Relaxed surfaces of As2O5 (C2/c)

Miller indices refer to the conventional cell with roughly a = 6.3 Å, b = 8.3 Å, c = 6.8 Å, beta = 113.2°. A slab's termination, or an adsorbate's site, needn't be the most stable one. Unless it was free, the lattice is the bulk crystal's, which may come from another functional.

A (110) slab (12 As and 30 O atoms), relaxed in r2SCAN+rVV10:
42
Lattice="5.1934 0 0 -1.5481 6.4425 0 0 0 29.3289" pbc="T T F"
O 0.115 2.362 6.761
As -0.235 2.957 8.196
O 3.478 3.882 8.296
O 0.877 4.11 8.882
O 2.586 5.897 9.444
O -0.408 1.785 9.489
As 2.458 4.092 9.744
O 2.312 2.281 10.049
As 3.379 0.896 10.081
O 1.745 0.045 10.361
O 3.95 4.119 10.96
O 1.53 4.286 11.367
As 0.052 5.114 11.35
O 4.016 0.712 11.731
O -0.212 5.787 12.898
O 2.112 2.178 13.117
As 3.579 1.353 13.234
O -0.416 2.474 13.62
O 3.487 0.071 14.317
O 1.291 4.162 14.34
As 1.119 2.428 14.664
As 0.345 5.649 14.664
O 0.947 0.694 14.989
O 3.944 4.786 15.012
O 2.655 2.383 15.709
As 3.853 3.504 16.095
O 0.126 2.678 16.211
O 0.902 5.512 16.431
O 3.415 4.144 17.598
O 0.708 0.571 17.961
As 0.638 6.184 17.979
O 3.481 0.738 18.369
O 0.493 4.811 18.968
As 4.052 3.96 19.248
O -0.074 2.575 19.28
As 4.974 0.765 19.585
O 2.646 3.072 19.84
O 3.297 5.402 19.885
O 1.361 0.747 20.447
O 3.953 0.974 21.033
As 2.473 1.9 21.133
O 2.123 2.494 22.568

A (11-2) slab (16 As and 40 O atoms), relaxed in r2SCAN+rVV10:
56
Lattice="5.1934 0 0 0.8311 10.0299 0 0 0 27.2368" pbc="T T F"
O 1.955 7.881 6.727
O 2.286 2.458 7.647
As 2.225 8.528 8.16
O 1.11 0.172 8.352
O 0.627 5.555 8.782
O 3.358 5.964 8.796
O 3.91 8.397 8.811
As 1.784 1.693 8.956
As 4.827 6.97 9.313
O 1.129 7.987 9.431
As 2.105 5.223 9.681
O 0.216 2.078 9.801
O 2.334 3.65 10.029
O 2.814 1.103 10.219
O 4.614 6.835 11
O 1.937 6.051 11.18
O 5.056 4.38 11.35
As 5.385 2.726 11.384
O 4.553 9.453 11.734
O 2.046 9.826 11.672
As 2.678 0.916 12.006
As 5.652 5.936 12.201
O 4.136 2.01 12.281
O 1.581 2.36 12.277
As 0.792 9.186 12.598
O 1.015 7.55 12.96
O 4.08 5.883 13.147
O 1.387 5.098 13.453
O 2.54 0.731 13.784
O 5.872 9.975 14.089
O 3.743 8.308 14.277
As 3.966 6.673 14.638
O 2.346 3.468 14.959
O 4.985 3.818 14.955
As 4.3 9.923 15.035
As 1.249 4.912 15.23
O 5.399 6.406 15.503
O 2.713 6.032 15.565
O 4.065 1.449 15.887
As 3.736 3.103 15.852
O 2.822 9.807 16.057
O 5.338 9.024 16.237
O 1.113 4.725 17.018
O 1.593 2.179 17.208
O 3.711 3.75 17.436
As 1.822 0.606 17.556
O 3.63 7.872 17.806
As 5.125 8.889 17.924
As 2.144 4.136 18.28
O 0.848 7.461 18.426
O 1.4 9.895 18.441
O 3.3 0.274 18.455
O 2.817 5.657 18.885
As 2.533 7.331 19.077
O 1.641 3.371 19.59
O 2.803 7.977 20.509

A (100) slab (16 As and 40 O atoms), relaxed in r2SCAN+rVV10:
56
Lattice="6.6259 0 0 0 8.28 0 0 0 24.843" pbc="T T F"
O 1.054 0.507 6.73
O 4.367 7.773 6.73
O 2.948 2.534 7.4
O 6.261 5.746 7.4
As 1.648 1.45 7.87
O 5.038 3.535 7.919
O 1.725 4.745 7.919
As 4.961 6.83 7.87
As 3.36 4.04 8.272
As 0.047 4.24 8.272
O 0.505 2.555 8.615
O 3.818 5.725 8.615
O 2.422 0.683 9.223
O 5.734 7.597 9.223
O 3.048 3.652 9.962
O 6.361 4.628 9.962
O 4.901 1.644 10.208
O 1.588 6.636 10.208
As 2.07 0.024 10.86
O 0.408 0.658 10.939
O 3.72 7.622 10.939
As 5.383 8.256 10.86
As 3.773 2.563 11.072
As 0.46 5.718 11.072
O 2.535 1.615 11.7
O 5.848 6.665 11.7
O 4.573 3.509 12.202
O 1.26 4.771 12.202
O 5.039 0.631 12.641
O 1.726 7.649 12.641
O 0.451 2.525 13.143
O 3.764 5.755 13.143
As 5.839 1.578 13.771
As 2.526 6.703 13.771
O 2.578 3.482 13.904
O 5.891 4.798 13.904
As 0.915 4.116 13.983
As 4.228 4.164 13.983
O 4.71 2.496 14.635
O 1.397 5.784 14.635
O 6.564 0.488 14.881
O 3.251 7.792 14.881
O 0.564 3.457 15.62
O 3.877 4.823 15.62
O 2.481 1.585 16.228
O 5.794 6.695 16.228
As 6.251 0.1 16.571
As 2.938 8.18 16.571
O 4.573 0.605 16.924
O 1.261 7.675 16.924
As 1.338 2.69 16.973
As 4.651 5.59 16.973
O 0.038 1.606 17.443
O 3.351 6.674 17.443
O 1.931 3.633 18.113
O 5.244 4.647 18.113

A (10-1) slab (16 As and 40 O atoms), relaxed in r2SCAN+rVV10 with the first 22 atoms held:
56
Lattice="7.1463 0 0 0 8.28 0 0 0 24.6727" pbc="T T F"
O 2.844 0.568 10.951
O 5.608 0.568 11.041
As 4.226 1.533 10.996
As 0.653 2.607 10.996
O 2.035 3.572 11.041
O 6.418 3.572 10.951
O 4.226 4.799 10.996
O 0.653 7.621 10.996
As 6.826 0 12.336
As 3.253 4.14 12.336
O 2.399 5.77 12.301
O 5.972 6.65 12.301
O 0.534 1.63 12.371
O 4.107 2.51 12.371
O 4.471 4.708 13.632
O 0.898 7.712 13.632
O 5.853 0.659 13.677
O 2.28 3.481 13.677
O 0.089 4.708 13.721
As 5.853 5.673 13.677
As 2.28 6.747 13.677
O 3.662 7.712 13.721
O 0.697 3.413 5.936
O 6.43 5.776 6.828
As 0.341 4.394 7.137
O 1.775 5.533 7.345
O 4.461 7.215 7.806
O 2.361 8.118 8.132
As 6.044 6.729 8.227
As 3.001 6.267 8.338
O 6.542 3.618 8.39
O 3.977 4.745 8.416
O 7.023 8.015 8.476
O 0.933 1.664 9.583
O 4.436 2.485 9.571
As 5.195 4.177 9.636
O 6.067 5.794 9.646
As 1.556 8.218 9.656
O 2.323 6.474 9.876
O 0.61 2.334 14.797
As 4.885 0.037 15.037
O 4.012 1.654 15.026
As 1.377 4.078 15.017
O 2 5.804 15.089
O 5.643 6.625 15.101
O 3.056 3.875 16.197
O 6.102 0.605 16.256
As 7.078 2.127 16.335
O 3.537 7.758 16.282
As 4.035 2.589 16.446
O 0.572 3.978 16.54
O 5.618 3.075 16.866
O 1.158 1.393 17.327
As 2.592 0.254 17.536
O 3.65 1.636 17.844
O 2.236 7.553 18.737
